Relaxed structures: amorphous Nb54La46 oxide

A learned potential made each cell by melting and quenching, and DFT then relaxed it at 0 K.

A cell of the glass, with its volume free (La15Nb17O65), relaxed in r2SCAN+rVV10:
97
Lattice="11.2624 0 0 0 11.2624 0 0 0 11.2624" pbc="T T T"
La 10.26 1.873 0.115
O 3.88 3.659 0.091
O 9.564 4.238 0.204
O 8.094 0.871 0.25
Nb 1.811 10.971 0.741
O 5.205 8.749 0.872
O 3.618 11.136 0.922
O 7.852 8.966 1.001
O 0.773 3.377 1.088
O 4.841 5.967 1.095
Nb 6.649 7.539 1.219
La 2.977 7.704 1.247
O 10.805 10.726 1.275
O 7.883 5.902 1.428
O 5.927 2.106 1.618
La 11.121 5.544 1.577
La 6.323 10.945 1.696
Nb 3.882 4.426 1.82
O 2.35 5.464 1.946
O 10.769 8.001 1.902
O 1.491 0.685 2.455
O 10.474 1.929 2.522
O 1.875 9.473 2.634
O 2.984 2.889 2.735
Nb 0.012 9.576 2.703
Nb 1.068 2.613 2.757
O 6.297 7.384 3.094
O 5.288 4.266 3.295
Nb 6.18 2.496 3.365
O 3.593 7.306 3.445
O 7.887 3.402 3.612
O 5.184 9.946 3.593
O 7.509 0.779 3.684
O 0.443 4.193 3.747
O 9.917 6.024 3.837
La 7.55 5.606 4
O 5.01 1.214 4.071
La 3.047 0.124 4.185
Nb 4.789 8.248 4.379
O 10.763 9.884 4.426
La 9.474 1.893 4.532
O 1.067 1.782 4.802
Nb 10.914 5.256 5.225
O 1.17 6.495 5.441
O 6.772 8.596 5.415
O 3.417 9.213 5.412
La 6.597 11.031 5.64
O 3.329 2.979 5.708
O 4.999 6.728 5.659
O 9.571 4.032 5.831
O 6.249 2.655 5.888
La 3.083 5.385 6.233
La 0.527 8.712 6.28
O 0.97 3.976 6.511
O 7.389 5.798 6.463
O 2.02 11.152 6.483
O 4.553 0.494 6.608
O 8.456 1.038 6.603
Nb 1.455 2.17 6.649
O 10.143 6.705 6.553
Nb 4.68 2.478 6.913
Nb 6.472 7.371 6.872
O 10.05 9.972 7.218
Nb 3.477 10.163 7.349
O 11.098 1.496 7.385
O 5.281 9.361 7.366
La 7.803 3.569 7.572
O 4.763 4.208 7.696
O 2.293 8.635 7.856
Nb 9.687 0.302 7.992
O 2.826 2.109 8.053
O 7.97 7.969 8.141
Nb 9.517 6.92 8.304
O 5.357 6.983 8.293
O 2.383 5.835 8.517
O 5.887 1.958 8.722
O 9.133 5.164 8.763
O 11.175 7.867 8.751
O 7.759 10.76 8.832
O 8.773 2.034 9.148
O 3.648 10.602 9.13
Nb 1.855 7.337 9.406
La 5.603 9.069 9.679
O 10.317 11.197 9.747
Nb 7.248 0.969 9.823
La 4.805 5.387 9.877
O 6.975 4.308 9.977
La 3.823 1.515 10.238
O 3.56 7.655 10.181
O 9.361 6.967 10.425
O 5.756 0.046 10.65
O 6.664 6.897 10.62
O 1.485 1.074 10.841
Nb 8.251 5.388 10.81
La 10.169 9.13 10.868
O 1.124 6.675 11.005
O 1.414 9.343 11.082

A cell of the glass, with its volume free (La15Nb17O65), relaxed in r2SCAN+rVV10:
97
Lattice="11.2157 0 0 0 11.2157 0 0 0 11.2157" pbc="T T T"
O 7.087 8.119 0.158
O 4.118 1.519 0.274
Nb 8.931 2.518 0.373
Nb 2.458 0.046 0.468
Nb 8.233 6.362 0.84
La 4.929 8.534 0.945
O 9.214 10.047 0.936
O 6.095 10.958 0.988
O 10.657 2.795 1.125
O 2.483 3.612 1.138
La 0.056 8.386 1.26
O 8.662 4.539 1.396
O 0.969 10.581 1.382
O 4.072 6.347 1.526
O 5.285 3.558 1.622
O 8.03 1.953 1.965
Nb 3.726 2.572 1.996
O 2.919 0.755 2.307
O 7.028 6.524 2.3
O 1.341 6.552 2.326
O 9.736 6.792 2.364
La 11 4.715 2.532
O 3.213 8.655 2.719
La 7.773 10.919 2.724
Nb 3.024 6.785 3.028
O 5.966 9.29 3.012
La 7.016 4.047 3.169
O 8.481 8.823 3.493
O 1.095 2.796 3.639
La 0.969 0.09 3.741
O 0.072 8.899 3.654
O 4.014 2.633 3.887
O 9.817 0.612 3.989
Nb 6.858 7.798 4.004
O 3.066 5.093 4.137
O 5.102 6.908 4.055
O 9.39 3.737 4.273
Nb 9.98 7.676 4.267
O 10.918 6.108 4.736
O 7.277 1.922 4.803
La 4.233 9.55 4.785
Nb 2.369 3.205 4.907
Nb 9.141 2.032 4.976
O 8.169 6.738 5
O 5.807 4.712 5.141
O 3.033 7.417 5.15
O 2.154 10.232 5.325
O 6.431 8.808 5.519
Nb 4.33 5.85 5.659
O 2.304 1.668 5.879
O 10.03 8.417 6.029
O 1.262 4.283 6.16
O 3.73 4.047 6.414
O 5.076 0.186 6.474
O 10.017 2.038 6.589
La 1.136 8.471 6.622
La 5.817 2.831 6.655
La 10.178 4.87 6.691
O 5.553 6.776 6.921
O 8.004 10.452 7.044
O 7.985 3.806 7.209
La 8.011 8.031 7.193
O 3.2 6.228 7.48
O 3.31 9.053 7.713
O 0.619 10.561 7.717
La 2.679 0.313 7.84
Nb 6.345 10.956 7.8
Nb 2.295 4.438 7.852
O 0.192 6.682 8.015
O 7.022 1.425 8.093
La 9.805 0.239 8.281
Nb 4.52 7.746 8.261
O 8.548 6.051 8.369
O 6.004 8.959 8.366
O 0.44 4.152 8.532
O 2.872 2.888 8.629
O 5.776 4.239 8.761
Nb 7.674 4.519 8.957
O 9.331 9.211 9.1
O 4.831 0.294 9.167
O 2.363 5.265 9.757
Nb 0.719 6.306 9.805
O 7.257 10.737 9.885
O 9.045 3.713 9.986
O 4.534 7.142 9.997
O 1.672 0.843 10.193
O 9.614 1.197 10.494
La 0.868 3.06 10.519
O 1.23 7.891 10.481
Nb 5.854 0.822 10.717
Nb 8.374 9.32 10.684
O 6.867 2.346 10.783
La 4.679 4.869 10.819
O 7.072 5.506 10.751
O 9.451 7.5 11.073
O 3.404 9.881 11.052
O 11.188 5.349 11.211

A cell of the glass, with its volume free (La15Nb17O65), relaxed in r2SCAN+rVV10:
97
Lattice="11.3906 0 0 0 11.3906 0 0 0 11.3906" pbc="T T T"
O 6.974 7.014 0.008
O 4.512 7.97 0.125
O 7.262 4.421 0.525
O 4.185 11.033 0.502
O 6.713 9.966 0.578
Nb 5.69 0.681 0.661
Nb 0.131 0.234 0.835
O 4.86 2.295 0.923
Nb 0.084 3.655 1.039
O 1.886 7.141 1.081
O 10.54 7.656 1.168
O 9.599 3.105 1.479
La 8.711 6.153 1.495
O 0.868 9.829 1.563
O 0.736 1.966 1.658
La 3.314 9.195 1.766
O 6.757 0.52 2.236
La 5.376 4.309 2.201
O 8.234 8.46 2.271
O 0.24 4.891 2.418
Nb 7.06 9.84 2.611
O 10.571 0.197 2.69
O 2.987 4.679 2.654
Nb 1.763 6.217 2.729
O 6.73 6.013 3.04
La 8.6 1.733 3.093
O 5.422 9.321 3.101
La 10.434 9.119 3.159
O 3.197 7.412 3.45
O 0.491 7.267 3.629
O 7.418 3.588 3.722
O 2.484 2.138 3.933
O 9.219 6.235 3.948
O 8.236 10.574 3.929
Nb 2.979 3.787 4.55
O 4.79 3.932 4.488
La 0.5 1.23 4.559
Nb 7.654 5.308 4.563
O 1.324 10.268 4.654
O 1.96 5.498 4.82
O 9.338 1.667 5.373
Nb 3.014 7.441 5.434
La 11.022 5.904 5.548
O 10.395 9.016 5.526
O 3.915 8.969 5.73
O 9.111 4.39 5.847
O 0.656 3.347 5.863
O 6.713 5.827 6.051
Nb 0.613 9.663 6.231
O 1.328 7.794 6.294
La 8.632 10.697 6.273
O 4.099 6.358 6.4
O 11.231 0.044 6.522
O 3.209 3.339 6.458
O 8.019 8.25 6.73
O 6.985 2.61 6.846
Nb 8.789 2.788 6.858
O 6.49 10.531 6.856
La 5.659 8.265 7.247
La 5.212 4.351 7.398
Nb 1.62 3.653 7.55
O 10.097 6.708 7.581
O 0.578 5.202 7.941
O 1.389 10.001 8.087
O 9.063 1.34 8.17
O 9.875 9.664 8.218
Nb 8.939 8.075 8.297
La 5.776 0.664 8.373
O 3.344 8.196 8.406
O 9.601 3.931 8.483
O 1.185 2.246 8.629
O 2.944 4.477 8.745
O 3.487 0.216 8.884
O 4.796 2.594 8.917
La 11.132 0.266 8.977
O 5.39 6.498 9.131
Nb 10.46 5.5 9.206
Nb 2.968 9.826 9.205
O 6.986 4.241 9.265
O 7.337 8.563 9.264
O 5.087 9.697 9.447
O 9.056 6.623 9.781
La 2.944 6.417 10.074
O 0.409 6.986 10.061
La 3.091 2.425 10.359
La 8.561 2.829 10.529
Nb 6.245 5.407 10.487
O 6.787 1.061 10.587
Nb 6.076 8.659 10.76
O 2.216 9.068 10.771
O 10.87 9.919 10.824
O 1.445 0.497 10.948
O 10.347 4.6 10.968
O 10.171 1.027 11.158
O 4.593 4.939 11.242
O 1.504 4.028 11.28
Nb 0.356 8.383 11.37
